Relaxed surfaces of SeS2K4Cs2 (P-3m1)

Miller indices refer to the conventional cell with roughly a = 5.5 Å, c = 13.5 Å. A slab's termination, or an adsorbate's site, needn't be the most stable one. Unless it was free, the lattice is the bulk crystal's, which may come from another functional.

A (0001) slab (2 Cs, 4 K, 2 S and 1 Se atoms), relaxed in r2SCAN:
9
Lattice="5.4579 0 0 -2.7289 4.7267 0 0 0 27.655" pbc="T T F"
Cs 2.729 1.576 8.162
S 0 3.151 9.524
K 0 0 10.545
K 0 3.151 12.713
Se 0 0 13.828
K 2.729 1.576 14.942
K 0 0 17.11
S 2.729 1.576 18.131
Cs 0 3.151 19.493

A (10-11) slab (6 Cs, 12 K, 6 S and 3 Se atoms), relaxed in r2SCAN:
27
Lattice="5.4579 0 0 2.7289 14.473 0 0 0 27.5894" pbc="T T F"
Cs 2.729 4.824 7.993
K 5.458 0.056 8.323
K 5.458 9.771 8.43
S 5.458 3.092 9.264
Se 5.458 12.953 9.347
S 2.729 8.313 9.382
K 2.729 1.618 10.447
Cs 5.458 6.515 10.448
K 2.729 11.36 10.469
Cs 5.458 3.281 12.683
K 2.729 8.263 12.691
K 5.458 12.971 12.689
S 2.729 1.506 13.725
Se 2.729 11.386 13.795
S 5.458 6.793 13.864
K 5.458 0.036 14.898
Cs 2.729 5.017 14.906
K 5.458 9.8 14.901
Cs 2.729 1.784 17.142
K 5.458 6.68 17.142
K 2.729 11.412 17.121
Se 5.458 9.818 18.242
S 2.729 14.458 18.207
S 2.729 5.207 18.325
K 5.458 13 19.159
K 2.729 8.242 19.267
Cs 5.458 3.474 19.596

A (10-14) slab (8 Cs, 16 K, 8 S and 4 Se atoms), relaxed in r2SCAN with the first 18 atoms held:
36
Lattice="5.4579 0 0 0 23.3364 0 0 0 30.1326" pbc="T T F"
S 2.729 11.829 13.489
K 0 9.951 13.581
Cs 0 13.876 13.631
K 0 2.251 13.69
Se 2.729 4.189 13.681
K 0 6.128 13.672
Cs 0 17.839 13.731
K 0 21.763 13.78
S 2.729 19.885 13.873
S 0 8 16.26
K 2.729 2.298 16.443
K 2.729 6.122 16.352
Cs 2.729 10.047 16.401
Se 0 0.36 16.452
Cs 2.729 14.009 16.502
K 2.729 21.758 16.46
S 0 16.056 16.643
K 2.729 17.934 16.551
Cs 0 2.118 8.156
K 0 5.881 8.452
S 2.729 4.184 8.59
K 2.729 9.885 10.908
Cs 2.729 21.635 10.875
K 2.729 6.092 11.018
Se 0 8.091 10.951
S 0 0.324 11.148
K 2.729 2.213 11.062
S 2.729 4.225 18.985
K 0 2.336 19.07
K 0 21.793 19.114
K 0 18 19.225
Se 2.729 19.795 19.182
Cs 0 6.251 19.257
S 0 0.365 21.543
K 2.729 22.004 21.681
Cs 2.729 2.43 21.977

A (10-13) slab (8 Cs, 16 K, 8 S and 4 Se atoms), relaxed in r2SCAN with the first 18 atoms held:
36
Lattice="5.4579 0 0 2.7289 19.7027 0 0 0 30.9708" pbc="T T F"
Cs 5.458 15.679 12.432
S 2.729 13.633 12.58
K 5.458 11.787 12.936
K 5.458 8.014 13.563
Se 2.729 6.096 13.845
K 5.458 4.178 14.126
K 5.458 0.405 14.753
S 5.458 18.261 15.109
Cs 2.729 16.215 15.257
Cs 2.729 12.278 15.714
S 5.458 10.231 15.862
K 2.729 8.385 16.217
K 2.729 4.612 16.845
Se 5.458 2.694 17.126
K 2.729 0.776 17.407
K 5.458 16.706 18.035
S 2.729 14.859 18.39
Cs 5.458 12.813 18.538
K 5.458 7.12 8.394
Cs 5.458 3.354 8.597
S 2.729 5.436 8.76
K 2.729 11.396 10.31
Se 5.458 9.579 10.601
K 2.729 7.653 10.928
K 2.729 3.877 11.477
S 5.458 1.992 11.848
Cs 2.729 0.069 11.902
S 2.729 6.798 19.123
Cs 5.458 8.721 19.069
K 5.458 4.912 19.494
K 5.458 1.137 20.042
Se 5.458 18.914 20.37
K 2.729 17.097 20.66
S 5.458 3.354 22.21
Cs 2.729 5.436 22.373
K 2.729 1.669 22.577

A (0001) slab (4 Cs, 8 K, 4 S and 2 Se atoms), relaxed in r2SCAN with the first 10 atoms held:
18
Lattice="5.4579 0 0 -2.7289 4.7267 0 0 0 41.3344" pbc="T T F"
Se 0 0 13.828
K 2.729 1.576 14.957
K 0 0 17.125
S 2.729 1.576 18.151
Cs 0 3.151 19.465
Cs 2.729 1.576 21.869
S 0 3.151 23.184
K 0 0 24.21
K 0 3.151 26.378
Se 0 0 27.507
Cs 2.729 1.576 8.162
S 0 3.151 9.524
K 0 0 10.545
K 0 3.151 12.713
K 2.729 1.576 28.622
K 0 0 30.789
S 2.729 1.576 31.81
Cs 0 3.151 33.172
